Relaxed structures: amorphous AlHoO3 on GaN

The learned potential PET-MAD made the insulator by melting and quenching. DFT then relaxed each cell, the stacks only partly.

A periodic stack with two interfaces, and hydrogen caps where the channel is cut (Al23Ga120H18Ho23N120O78), relaxed in r2SCAN:
382
Lattice="9.5674 5.5237 0 -9.5674 5.5237 0 0 0 45.7572" pbc="T T T"
Ga 0.015 0.032 0.026
Ga -1.575 2.746 -0.003
Ga -3.101 5.5 0.017
Ga 3.255 5.568 -0.002
Ga -1.496 8.278 0.001
Ga 1.622 8.286 0.025
Ga 0.037 5.517 0.068
Ga -4.718 8.277 0.102
N -3.183 1.837 0.615
N 0.077 1.88 0.583
N 3.214 1.859 0.616
N -7.925 4.638 0.624
N -4.723 4.631 0.595
N 1.657 4.619 0.625
N 4.857 4.626 0.594
N 3.236 7.404 0.624
N -1.542 4.596 0.677
N -3.101 7.346 0.663
N 0.055 7.344 0.669
N -1.522 10.103 0.663
Ga 3.18 1.842 2.578
Ga 0.015 1.853 2.562
Ga -7.967 4.61 2.58
Ga -4.777 4.603 2.572
Ga -1.59 4.601 2.612
Ga 1.605 4.6 2.582
Ga 4.796 4.614 2.576
Ga -3.172 7.358 2.605
Ga 0.006 7.363 2.609
Ga 3.198 7.374 2.577
Ga 6.372 7.366 2.564
Ga -1.588 10.124 2.603
N 0 0 3.237
N -4.784 2.762 3.237
N -1.595 2.762 3.237
N 1.595 2.762 3.237
N 4.784 2.762 3.237
N -6.378 5.524 3.237
N -3.189 5.524 3.237
N 0 5.524 3.237
N 3.189 5.524 3.237
N 6.378 5.524 3.237
N -1.595 8.286 3.237
N 1.595 8.286 3.237
Ga 0 0 5.194
Ga -4.784 2.762 5.194
Ga -1.595 2.762 5.194
Ga 1.595 2.762 5.194
Ga 4.784 2.762 5.194
Ga -6.378 5.524 5.194
Ga -3.189 5.524 5.194
Ga 0 5.524 5.194
Ga 3.189 5.524 5.194
Ga 6.378 5.524 5.194
Ga -1.595 8.286 5.194
Ga 1.595 8.286 5.194
N -3.189 1.841 5.834
N 0 1.841 5.834
N 3.189 1.841 5.834
N -7.973 4.603 5.834
N -4.784 4.603 5.834
N -1.595 4.603 5.834
N 1.595 4.603 5.834
N 4.784 4.603 5.834
N 7.973 4.603 5.834
N -3.189 7.365 5.834
N 0 7.365 5.834
N 3.189 7.365 5.834
Ga -3.189 1.841 7.792
Ga 0 1.841 7.792
Ga 3.189 1.841 7.792
Ga -7.973 4.603 7.792
Ga -4.784 4.603 7.792
Ga -1.595 4.603 7.792
Ga 1.595 4.603 7.792
Ga 4.784 4.603 7.792
Ga 7.973 4.603 7.792
Ga -3.189 7.365 7.792
Ga 0 7.365 7.792
Ga 3.189 7.365 7.792
N 0 0 8.432
N -4.784 2.762 8.432
N -1.595 2.762 8.432
N 1.595 2.762 8.432
N 4.784 2.762 8.432
N -6.378 5.524 8.432
N -3.189 5.524 8.432
N 0 5.524 8.432
N 3.189 5.524 8.432
N 6.378 5.524 8.432
N -1.595 8.286 8.432
N 1.595 8.286 8.432
Ga 0 0 10.389
Ga -4.784 2.762 10.389
Ga -1.595 2.762 10.389
Ga 1.595 2.762 10.389
Ga 4.784 2.762 10.389
Ga -6.378 5.524 10.389
Ga -3.189 5.524 10.389
Ga 0 5.524 10.389
Ga 3.189 5.524 10.389
Ga 6.378 5.524 10.389
Ga -1.595 8.286 10.389
Ga 1.595 8.286 10.389
N -3.189 1.841 11.029
N 0 1.841 11.029
N 3.189 1.841 11.029
N -7.973 4.603 11.029
N -4.784 4.603 11.029
N -1.595 4.603 11.029
N 1.595 4.603 11.029
N 4.784 4.603 11.029
N 7.973 4.603 11.029
N -3.189 7.365 11.029
N 0 7.365 11.029
N 3.189 7.365 11.029
H -3.189 1.841 12.049
H 0 1.841 12.049
H 3.189 1.841 12.049
H -7.973 4.603 12.049
H -1.595 4.603 12.049
H 4.784 4.603 12.049
H -3.189 7.365 12.049
H 0 7.365 12.049
H 3.189 7.365 12.049
H -3.189 1.841 16.009
H 0 1.841 16.009
H 3.189 1.841 16.009
H -7.973 4.603 16.009
H -1.595 4.603 16.009
H 4.784 4.603 16.009
H -3.189 7.365 16.009
H 0 7.365 16.009
H 3.189 7.365 16.009
N -3.189 1.841 17.029
N 0 1.841 17.029
N 3.189 1.841 17.029
N -7.973 4.603 17.029
N -4.784 4.603 17.029
N -1.595 4.603 17.029
N 1.595 4.603 17.029
N 4.784 4.603 17.029
N 7.973 4.603 17.029
N -3.189 7.365 17.029
N 0 7.365 17.029
N 3.189 7.365 17.029
Ga 0 0 17.669
Ga -4.784 2.762 17.669
Ga -1.595 2.762 17.669
Ga 1.595 2.762 17.669
Ga 4.784 2.762 17.669
Ga -6.378 5.524 17.669
Ga -3.189 5.524 17.669
Ga 0 5.524 17.669
Ga 3.189 5.524 17.669
Ga 6.378 5.524 17.669
Ga -1.595 8.286 17.669
Ga 1.595 8.286 17.669
N 0 0 19.626
N -4.784 2.762 19.626
N -1.595 2.762 19.626
N 1.595 2.762 19.626
N 4.784 2.762 19.626
N -6.378 5.524 19.626
N -3.189 5.524 19.626
N 0 5.524 19.626
N 3.189 5.524 19.626
N 6.378 5.524 19.626
N -1.595 8.286 19.626
N 1.595 8.286 19.626
Ga -3.189 1.841 20.266
Ga 0 1.841 20.266
Ga 3.189 1.841 20.266
Ga -7.973 4.603 20.266
Ga -4.784 4.603 20.266
Ga -1.595 4.603 20.266
Ga 1.595 4.603 20.266
Ga 4.784 4.603 20.266
Ga 7.973 4.603 20.266
Ga -3.189 7.365 20.266
Ga 0 7.365 20.266
Ga 3.189 7.365 20.266
N -3.189 1.841 22.223
N 0 1.841 22.223
N 3.189 1.841 22.223
N -7.973 4.603 22.223
N -4.784 4.603 22.223
N -1.595 4.603 22.223
N 1.595 4.603 22.223
N 4.784 4.603 22.223
N 7.973 4.603 22.223
N -3.189 7.365 22.223
N 0 7.365 22.223
N 3.189 7.365 22.223
Ga 0 0 22.863
Ga -4.784 2.762 22.863
Ga -1.595 2.762 22.863
Ga 1.595 2.762 22.863
Ga 4.784 2.762 22.863
Ga -6.378 5.524 22.863
Ga -3.189 5.524 22.863
Ga 0 5.524 22.863
Ga 3.189 5.524 22.863
Ga 6.378 5.524 22.863
Ga -1.595 8.286 22.863
Ga 1.595 8.286 22.863
N 0 0 24.82
N -4.784 2.762 24.82
N -1.595 2.762 24.82
N 1.595 2.762 24.82
N 4.784 2.762 24.82
N -6.378 5.524 24.82
N -3.189 5.524 24.82
N 0 5.524 24.82
N 3.189 5.524 24.82
N 6.378 5.524 24.82
N -1.595 8.286 24.82
N 1.595 8.286 24.82
Ga -7.978 4.605 25.417
Ga -0.01 7.364 25.44
Ga 3.175 1.844 25.482
Ga -0.007 1.852 25.493
Ga -4.791 4.59 25.478
Ga -1.602 4.596 25.489
Ga 1.586 4.616 25.478
Ga 4.777 4.6 25.506
Ga 7.967 4.605 25.461
Ga -3.192 7.364 25.476
Ga 3.188 7.358 25.465
Ga 6.376 7.362 25.519
N 1.543 10.123 27.333
N 3.105 1.836 27.442
N -4.851 4.551 27.43
N -1.662 4.581 27.448
N 7.941 4.614 27.399
N 1.523 4.661 27.419
N 3.133 7.331 27.404
N -3.223 7.357 27.437
N -0.061 7.38 27.359
N -0.041 1.865 27.461
N 4.73 4.569 27.51
N 6.334 7.332 27.507
Ga 1.53 8.293 27.928
Ga -6.47 5.481 28.011
Ga 9.556 5.526 27.994
Ga -1.626 8.298 28.043
Ga 1.534 2.842 28.107
Ga -3.262 5.5 28.06
Ga 3.119 5.513 28.116
Ga 6.357 5.467 28.132
Ga -0.099 5.569 28.072
Ga -4.842 8.218 28.09
Ga 4.7 8.228 28.136
Ga -1.64 2.761 28.173
O -0.492 5.921 29.839
O 1.552 8.379 29.771
O 1.303 3.264 29.88
O -6.542 5.37 29.874
O -3.593 5.496 29.883
O 4.475 7.773 29.939
O -4.975 7.911 29.936
O -1.42 8.534 29.873
O 0.123 10.954 29.852
O -1.713 2.785 30.042
O 6.529 5.195 30.001
O 3.015 5.522 30.029
Al -5.092 6.211 30.514
Al 2.822 7.38 30.681
Al -1.293 10.157 30.699
Al -0.332 7.449 30.863
Al 1.645 9.989 30.936
Al 1.516 4.651 31.138
Ho 6.238 7.229 31.234
Ho 0.173 1.967 31.27
Ho 4.587 4.169 31.276
Ho -1.975 4.93 31.313
O 1.375 6.505 31.537
O 0.038 9.155 31.817
O 8.1 5.977 31.918
O 2.766 8.766 31.918
O -0.038 4.119 32.002
O -8.046 5.849 32.118
O 2.681 3.62 32.167
O -5.159 6.078 32.244
O -1.371 6.886 32.283
O -3.375 3.532 32.391
O 4.829 6.107 32.508
O 5.65 3.646 33.169
Ho -5.245 4.088 33.282
Ho 2.809 1.661 33.415
Ho 1.068 7.606 33.388
O 0.364 2.008 33.627
Ho 9.239 5.529 33.752
Al 5.364 5.223 33.94
Ho -2.954 7.383 34.11
Ho -0.22 4.027 34.231
O 1.211 5.683 34.292
O -2.087 5.33 34.547
O 6.958 5.791 34.581
O 2.779 8.266 34.562
O -4.905 6.844 34.748
O -7.165 5.541 34.878
O 0.224 9.234 35.07
O 4.027 5.133 35.285
O -4.518 3.847 35.463
Al 1.911 9.516 35.454
Al 2.183 5.086 35.613
Al -2.881 4.387 35.773
O -1.79 3.006 35.95
O 1.178 3.693 36.009
Al 7.285 6.774 36.041
O -2.758 8.222 36.247
Ho 3.951 7.47 36.356
Ho -5.499 5.828 36.485
O -0.72 0.688 36.627
O 2.076 6.237 36.949
O 5.812 6.538 36.913
O 2.657 9.368 37.021
Ho 5.277 4.153 37.117
O -3.206 5.413 37.203
Ho -0.728 9.614 37.327
Ho -0.07 2.769 37.613
Al -2.433 7.005 37.555
O -0.669 7.233 37.55
O -5.311 7.654 37.582
Al 0.747 6.406 38.127
O 7.006 4.444 38.42
O 3.93 7.693 38.523
O 1.616 1.972 38.609
Al 2.392 8.879 38.773
O 0.809 9.856 38.817
Al 3.242 2.619 38.927
O 3.86 4.315 38.871
O 0.307 4.877 38.95
O -1.754 2.668 39.249
O -2.901 7.352 39.239
Ho -3.957 3.231 39.384
O 1.547 7.342 39.438
O -6.118 4.475 39.718
Ho 3.322 6.091 40.013
Ho -7.979 5.862 40.156
Ho 6.511 3.907 40.395
O 3.301 1.917 40.582
Al 0.041 5.087 40.673
Al -2.821 6.351 40.653
Al -1.272 2.242 40.886
O -3.617 4.81 40.904
O 4.491 7.718 41.096
O -1.065 6.415 41.175
O -0.035 1.112 41.416
O 4.69 4.732 41.493
O 1.613 5.273 41.538
O -0.857 3.859 41.607
O 7.052 6.737 41.619
O -1.331 9.692 41.68
O -3.517 7.561 41.768
O 1.746 9.782 41.807
Ho -5.483 4.148 42.008
Ho 0.008 8.145 42.188
Ho 3.824 2.922 42.353
Al 8.28 5.747 42.608
Ho 5.206 6.51 42.807
Al -1.399 4.426 43.235
Al 1.698 4.902 43.275
Al -3.006 7.292 43.423
Al -8.003 4.706 43.475
O -4.864 2.885 43.807
O 2.03 3.212 43.771
O -2.752 5.553 43.836
O 0.075 5.316 43.91
O -9.511 5.506 43.898
O -6.466 5.452 43.851
O 6.855 5.548 43.9
O 3.178 5.661 43.89
O -1.502 8.018 43.914
O -1.623 2.903 43.973
O 1.336 8.531 43.985
O -4.49 7.952 44.076
Ga -4.754 2.805 45.639
Ga 1.678 2.809 45.612
Ga 6.506 5.514 45.706
Ga -6.306 5.555 45.718

A periodic stack with two interfaces, and hydrogen caps where the channel is cut (Al23Ga120H18Ho23N120O78), relaxed in r2SCAN:
382
Lattice="9.5674 5.5237 0 -9.5674 5.5237 0 0 0 46.1644" pbc="T T T"
Ga -1.594 8.292 0.027
Ga -1.682 2.719 0.075
Ga 6.329 5.518 0.056
Ga 3.151 5.587 0.071
Ga 9.539 5.531 0.357
N 3.153 1.826 0.602
N -7.978 4.608 0.589
N -4.807 4.634 0.552
N -1.652 4.595 0.607
N 1.543 4.594 0.611
N -0.043 7.29 0.63
N -3.236 7.417 0.623
N 3.157 7.445 0.648
N -0.013 1.863 0.671
N 4.728 4.622 0.682
N 7.95 4.608 0.71
N 6.3 7.361 0.664
Ga -4.787 4.606 2.531
Ga 0.004 1.864 2.639
Ga -7.945 4.593 2.59
Ga -1.603 4.614 2.573
Ga 1.583 4.605 2.575
Ga 4.773 4.6 2.605
Ga -0.002 7.348 2.579
Ga -6.38 7.358 2.559
Ga -3.202 7.37 2.574
Ga 3.193 7.382 2.581
Ga 6.357 7.367 2.601
Ga 7.955 4.594 2.654
N 0 0 3.237
N -4.784 2.762 3.237
N -1.595 2.762 3.237
N 1.595 2.762 3.237
N 4.784 2.762 3.237
N -6.378 5.524 3.237
N -3.189 5.524 3.237
N 0 5.524 3.237
N 3.189 5.524 3.237
N 6.378 5.524 3.237
N -1.595 8.286 3.237
N 1.595 8.286 3.237
Ga 0 0 5.194
Ga -4.784 2.762 5.194
Ga -1.595 2.762 5.194
Ga 1.595 2.762 5.194
Ga 4.784 2.762 5.194
Ga -6.378 5.524 5.194
Ga -3.189 5.524 5.194
Ga 0 5.524 5.194
Ga 3.189 5.524 5.194
Ga 6.378 5.524 5.194
Ga -1.595 8.286 5.194
Ga 1.595 8.286 5.194
N -3.189 1.841 5.835
N 0 1.841 5.835
N 3.189 1.841 5.835
N -7.973 4.603 5.835
N -4.784 4.603 5.835
N -1.595 4.603 5.835
N 1.595 4.603 5.835
N 4.784 4.603 5.835
N 7.973 4.603 5.835
N -3.189 7.365 5.835
N 0 7.365 5.835
N 3.189 7.365 5.835
Ga -3.189 1.841 7.792
Ga 0 1.841 7.792
Ga 3.189 1.841 7.792
Ga -7.973 4.603 7.792
Ga -4.784 4.603 7.792
Ga -1.595 4.603 7.792
Ga 1.595 4.603 7.792
Ga 4.784 4.603 7.792
Ga 7.973 4.603 7.792
Ga -3.189 7.365 7.792
Ga 0 7.365 7.792
Ga 3.189 7.365 7.792
N 0 0 8.432
N -4.784 2.762 8.432
N -1.595 2.762 8.432
N 1.595 2.762 8.432
N 4.784 2.762 8.432
N -6.378 5.524 8.432
N -3.189 5.524 8.432
N 0 5.524 8.432
N 3.189 5.524 8.432
N 6.378 5.524 8.432
N -1.595 8.286 8.432
N 1.595 8.286 8.432
Ga 0 0 10.389
Ga -4.784 2.762 10.389
Ga -1.595 2.762 10.389
Ga 1.595 2.762 10.389
Ga 4.784 2.762 10.389
Ga -6.378 5.524 10.389
Ga -3.189 5.524 10.389
Ga 0 5.524 10.389
Ga 3.189 5.524 10.389
Ga 6.378 5.524 10.389
Ga -1.595 8.286 10.389
Ga 1.595 8.286 10.389
N -3.189 1.841 11.029
N 0 1.841 11.029
N 3.189 1.841 11.029
N -7.973 4.603 11.029
N -4.784 4.603 11.029
N -1.595 4.603 11.029
N 1.595 4.603 11.029
N 4.784 4.603 11.029
N 7.973 4.603 11.029
N -3.189 7.365 11.029
N 0 7.365 11.029
N 3.189 7.365 11.029
H -3.189 1.841 12.049
H 0 1.841 12.049
H 3.189 1.841 12.049
H -7.973 4.603 12.049
H -1.595 4.603 12.049
H 4.784 4.603 12.049
H -3.189 7.365 12.049
H 0 7.365 12.049
H 3.189 7.365 12.049
H -3.189 1.841 16.009
H 0 1.841 16.009
H 3.189 1.841 16.009
H -7.973 4.603 16.009
H -1.595 4.603 16.009
H 4.784 4.603 16.009
H -3.189 7.365 16.009
H 0 7.365 16.009
H 3.189 7.365 16.009
N -3.189 1.841 17.029
N 0 1.841 17.029
N 3.189 1.841 17.029
N -7.973 4.603 17.029
N -4.784 4.603 17.029
N -1.595 4.603 17.029
N 1.595 4.603 17.029
N 4.784 4.603 17.029
N 7.973 4.603 17.029
N -3.189 7.365 17.029
N 0 7.365 17.029
N 3.189 7.365 17.029
Ga 0 0 17.669
Ga -4.784 2.762 17.669
Ga -1.595 2.762 17.669
Ga 1.595 2.762 17.669
Ga 4.784 2.762 17.669
Ga -6.378 5.524 17.669
Ga -3.189 5.524 17.669
Ga 0 5.524 17.669
Ga 3.189 5.524 17.669
Ga 6.378 5.524 17.669
Ga -1.595 8.286 17.669
Ga 1.595 8.286 17.669
N 0 0 19.626
N -4.784 2.762 19.626
N -1.595 2.762 19.626
N 1.595 2.762 19.626
N 4.784 2.762 19.626
N -6.378 5.524 19.626
N -3.189 5.524 19.626
N 0 5.524 19.626
N 3.189 5.524 19.626
N 6.378 5.524 19.626
N -1.595 8.286 19.626
N 1.595 8.286 19.626
Ga -3.189 1.841 20.266
Ga 0 1.841 20.266
Ga 3.189 1.841 20.266
Ga -7.973 4.603 20.266
Ga -4.784 4.603 20.266
Ga -1.595 4.603 20.266
Ga 1.595 4.603 20.266
Ga 4.784 4.603 20.266
Ga 7.973 4.603 20.266
Ga -3.189 7.365 20.266
Ga 0 7.365 20.266
Ga 3.189 7.365 20.266
N -3.189 1.841 22.223
N 0 1.841 22.223
N 3.189 1.841 22.223
N -7.973 4.603 22.223
N -4.784 4.603 22.223
N -1.595 4.603 22.223
N 1.595 4.603 22.223
N 4.784 4.603 22.223
N 7.973 4.603 22.223
N -3.189 7.365 22.223
N 0 7.365 22.223
N 3.189 7.365 22.223
Ga 0 0 22.863
Ga -4.784 2.762 22.863
Ga -1.595 2.762 22.863
Ga 1.595 2.762 22.863
Ga 4.784 2.762 22.863
Ga -6.378 5.524 22.863
Ga -3.189 5.524 22.863
Ga 0 5.524 22.863
Ga 3.189 5.524 22.863
Ga 6.378 5.524 22.863
Ga -1.595 8.286 22.863
Ga 1.595 8.286 22.863
N 0 0 24.82
N -4.784 2.762 24.82
N -1.595 2.762 24.82
N 1.595 2.762 24.82
N 4.784 2.762 24.82
N -6.378 5.524 24.82
N -3.189 5.524 24.82
N 0 5.524 24.82
N 3.189 5.524 24.82
N 6.378 5.524 24.82
N -1.595 8.286 24.82
N 1.595 8.286 24.82
Ga -1.597 4.616 25.42
Ga 1.61 4.603 25.428
Ga 6.363 7.358 25.43
Ga 0.02 1.822 25.462
Ga -7.957 4.601 25.48
Ga -4.784 4.611 25.512
Ga 4.794 4.597 25.528
Ga -6.372 7.352 25.5
Ga -3.185 7.369 25.489
Ga 0.001 7.382 25.496
Ga 3.19 7.368 25.457
Ga -1.592 10.123 25.5
N 1.671 4.602 27.328
N -3.174 1.85 27.379
N -7.907 4.586 27.396
N -1.557 4.587 27.36
N -3.164 7.362 27.427
N 3.236 7.376 27.372
N -1.571 10.117 27.449
N 0.032 1.795 27.471
N -4.737 4.615 27.483
N 4.843 4.593 27.546
N -6.375 7.327 27.452
N 0.014 7.38 27.47
Ga -1.566 2.747 27.771
Ga 0.068 5.489 27.947
Ga 1.621 2.795 28.045
Ga 3.217 5.56 28.04
Ga -4.758 2.76 28.054
Ga -3.113 5.531 28.111
Ga -4.782 8.216 28.13
Ga -1.598 8.29 28.131
Ga 1.65 8.287 28.091
Ga 0.068 10.955 28.129
Ga -6.36 5.483 28.182
Ga 6.462 5.569 28.153
O 0.21 5.23 29.715
O 1.695 3.042 29.843
O -2.809 5.531 29.9
O 2.993 5.829 29.861
O 6.925 6.036 29.878
O -4.818 7.772 29.945
O 4.871 8.102 29.91
O 1.992 8.329 29.885
O 0.267 10.489 29.863
O -1.824 8.259 30.024
O -6.382 5.352 30.059
Al 1.792 4.702 30.633
Al 3.357 7.463 30.747
Al -3.393 8.038 30.919
Al 1.678 9.814 31.02
Ho -0.922 6.301 31.148
Al 6.193 7.076 31.137
Ho 2.822 1.763 31.223
Ho -4.304 4.621 31.241
Ho -1.319 10.256 31.36
O -2.767 3.16 31.56
O 5.99 4.083 31.662
O 3.011 3.92 31.821
O 4.575 6.524 31.904
O 1.077 5.673 31.962
O 0.389 8.871 32.025
O 3.216 8.876 31.976
O -8.256 5.859 32.066
Al 4.468 4.743 32.246
O -2.922 6.902 32.177
O 7.332 6.44 32.522
O 0.418 3.005 33.222
O -5.985 6.65 33.289
Al 0.678 4.757 33.383
O -1.089 5.174 33.363
Ho -1.771 2.968 33.483
O -4.141 4.478 33.464
O -1.544 9.295 33.704
Al 0.219 8.967 33.779
Ho 1.363 1.18 34.041
O 4.641 4.527 34.01
Ho 3.901 8.578 34.06
Ho -1.99 7.049 34.155
Ho 6.705 5.396 34.34
Al -4.875 5.841 34.361
O 0.124 7.418 34.602
O 1.77 5.074 34.715
O 1.309 10.031 34.678
O 5.446 7.279 35.047
O -0.927 1.303 35.06
Al 3.27 4.261 35.076
O -3.648 6.589 35.403
O 2.793 2.627 35.611
O -5.561 4.802 35.66
O 2.947 7.78 36.052
Ho 0.954 6.455 36.332
O 7.219 4.967 36.438
Al 4.408 6.912 36.425
O 3.887 5.2 36.503
Al -1.052 0.641 36.689
Ho 2.055 9.738 36.708
O -0.734 5.379 37.017
Al 3.168 2.295 37.267
Ho -4.197 5.852 37.362
O 0.509 8.335 37.397
O -9.088 5.701 37.504
O -4.71 7.977 37.644
Ho 5.581 4.441 37.694
O -6.491 6.049 37.844
O 5.085 7.075 38.106
O -1.596 1.45 38.163
O -3.017 4.048 38.272
O 1.872 2.727 38.398
Al -1.511 5.053 38.501
Al 1.537 1.004 38.658
Al -2.975 2.343 38.682
O 1.556 6.379 39.031
O -2.37 6.483 39.11
Al 0.803 8.019 39.054
O 2.387 8.901 39.308
O 6.63 4.645 39.531
O 3.971 4.68 39.555
O -0.605 4.264 39.83
Ho 1.691 4.285 39.935
Ho 3.546 6.867 39.868
Ho 8.483 5.545 39.978
O -0.519 8.554 40.175
O -8.495 6.064 40.258
O -2.557 2.05 40.48
Al -2.035 7.516 40.459
Al 5.319 4.194 40.585
Al -6.643 4.155 40.783
Al -1.516 3.399 41.037
O -3.517 8.226 41.181
O -5.842 5.62 41.326
O 4.126 8.453 41.397
O 2.434 2.991 41.527
O 2.467 5.974 41.663
O -0.392 2.553 42.099
O 5.166 5.077 42.113
O -1.389 6.97 42.082
O 1.76 9.471 42.066
O -2.45 4.374 42.18
O 8.158 5.076 42.181
Ho -7.57 6.57 42.255
Ho -0.15 8.79 42.664
Ho -4.657 4.703 42.936
Ho 6.84 6.72 42.878
Ho 3.165 4.296 43.042
Ho 2.917 7.576 43.137
Al -1.751 5.67 43.191
Ho -3.235 8.978 43.283
Al -0.196 3.219 43.696
O -6.345 5.59 44.126
O -4.767 2.809 44.179
O 1.423 2.777 44.25
O -0.379 4.985 44.151
O 4.531 3.035 44.311
O -3.16 5.831 44.253
O 1.264 8.246 44.327
O -1.556 2.391 44.438
O 6.431 5.38 44.433
O -1.502 8.431 44.398
O 2.959 5.844 44.465
Ga -6.393 5.548 45.956
Ga -4.812 2.78 46.058
Ga 1.596 2.756 46.125
Ga 4.71 2.804 46.131
Ga -0.051 5.464 46.075
Ga -3.22 5.59 46.112
Ga 1.514 8.258 46.117
